Relaxed crystal structures

SrAlTcO6 (P312), relaxed in r2SCAN:
{"group": "P312", "cell": {"a": 5.025, "c": 5.342}, "sites": [["Sr", "1a", 0, 0, 0], ["Al", "1d", "1/3", "2/3", 0.5], ["Tc", "1f", "2/3", "1/3", 0.5], ["O", "6l", 0.3902, 0.0031, 0.3021]]}

CaAlTcO6 (F-43m), relaxed in r2SCAN:
{"group": "F-43m", "cell": {"a": 7.444}, "sites": [["Tc", "4a", 0, 0, 0], ["Al", "4b", 0.5, 0.5, 0.5], ["Ca", "4c", 0.25, 0.25, 0.25], ["O", "24f", 0.2491, 0, 0]]}

SrAlTcO6 (F-43m), relaxed in r2SCAN:
{"group": "F-43m", "cell": {"a": 7.52}, "sites": [["Sr", "4a", 0, 0, 0], ["Al", "4c", 0.25, 0.25, 0.25], ["Tc", "4d", 0.75, 0.75, 0.75], ["O", "24g", 0.5019, 0.25, 0.25]]}

NaTcSiO6 (F-43m), relaxed in r2SCAN:
{"group": "F-43m", "cell": {"a": 7.224}, "sites": [["Tc", "4a", 0, 0, 0], ["Si", "4b", 0.5, 0.5, 0.5], ["Na", "4c", 0.25, 0.25, 0.25], ["O", "24f", 0.2566, 0, 0]]}

NaReSiO6 (I-4), relaxed in r2SCAN:
{"group": "I-4", "cell": {"a": 5.075, "c": 7.249}, "sites": [["Re", "2a", 0, 0, 0], ["Si", "2b", 0, 0, 0.5], ["Na", "2c", 0, 0.5, 0.25], ["O", "4e", 0, 0, 0.2561], ["O", "8g", 0.2243, 0.2891, 0.0006]]}

NaTcO4 (Fd-3m), relaxed in r2SCAN:
{"group": "Fd-3m", "origin": 2, "cell": {"a": 9.253}, "sites": [["Na", "8a", 0.125, 0.125, 0.125], ["Tc", "8b", 0.375, 0.375, 0.375], ["O", "32e", 0.2682, 0.2682, 0.2682]]}

LiTcO4 (Fd-3m), relaxed in PBEsol:
{"group": "Fd-3m", "origin": 2, "cell": {"a": 8.638}, "sites": [["Li", "8a", 0.125, 0.125, 0.125], ["Tc", "8b", 0.375, 0.375, 0.375], ["O", "32e", 0.2603, 0.2603, 0.2603]]}

SrAlTcO6 (F-43m), relaxed in PBEsol:
{"group": "F-43m", "cell": {"a": 7.511}, "sites": [["Tc", "4a", 0, 0, 0], ["Al", "4b", 0.5, 0.5, 0.5], ["Sr", "4c", 0.25, 0.25, 0.25], ["O", "24f", 0.2482, 0, 0]]}
